Relaxed structures from a DFT study of gaseous SeCl(NCO); name: chloro(isocyanato)selenium

They can include metastable forms and fragments. An ion may have rearranged or come apart. Learned potentials proposed many of the starting structures.

The neutral form of SeCl(NCO) (1 C, 1 Cl, 1 N, 1 O and 1 Se atoms, singlet), relaxed in ωB97X-D3(BJ):
5
pbc="F F F"
Se 1.252 1.219 -0.2
Cl 1.496 0.103 1.621
O -1.578 -1.34 -0.101
C -0.907 -0.458 -0.447
N -0.263 0.476 -0.873

The cation of SeCl(NCO) (1 C, 1 Cl, 1 N, 1 O and 1 Se atoms, charge +1, doublet), relaxed in ωB97X-D3(BJ):
5
pbc="F F F"
Se 1.243 1.158 -0.037
Cl 1.437 0.041 1.707
O -1.635 -1.27 -0.298
C -0.901 -0.431 -0.525
N -0.144 0.501 -0.847

The anion of SeCl(NCO) (1 C, 1 Cl, 1 N, 1 O and 1 Se atoms, charge -1, doublet), relaxed in ωB97X-D3(BJ):
5
pbc="F F F"
Se 1.097 0.922 0.275
Cl 2.737 0.889 2.109
O -2.097 -1.468 -0.818
C -1.27 -0.611 -0.778
N -0.467 0.268 -0.788

The neutral form of Se(NCO) (1 C, 1 N, 1 O and 1 Se atoms, doublet), relaxed in ωB97X-D3(BJ):
4
pbc="F F F"
Se -1.852 -0.13 0.918
O 1.324 0.229 -1.229
C 0.594 0.054 -0.345
N -0.066 -0.153 0.656

The cation of Se(NCO) (1 C, 1 N, 1 O and 1 Se atoms, charge +1, triplet), relaxed in ωB97X-D3(BJ):
4
pbc="F F F"
Se -1.534 -0.626 1.285
O 1.531 0.304 -0.992
C 0.55 0.19 -0.43
N -0.546 0.132 0.137

The anion of Se(NCO) (1 C, 1 N, 1 O and 1 Se atoms, charge -1, singlet), relaxed in ωB97X-D3(BJ):
4
pbc="F F F"
Se -1.908 -0.289 1.216
O 1.637 0.253 -1.037
C 0.626 0.095 -0.399
N -0.356 -0.06 0.219
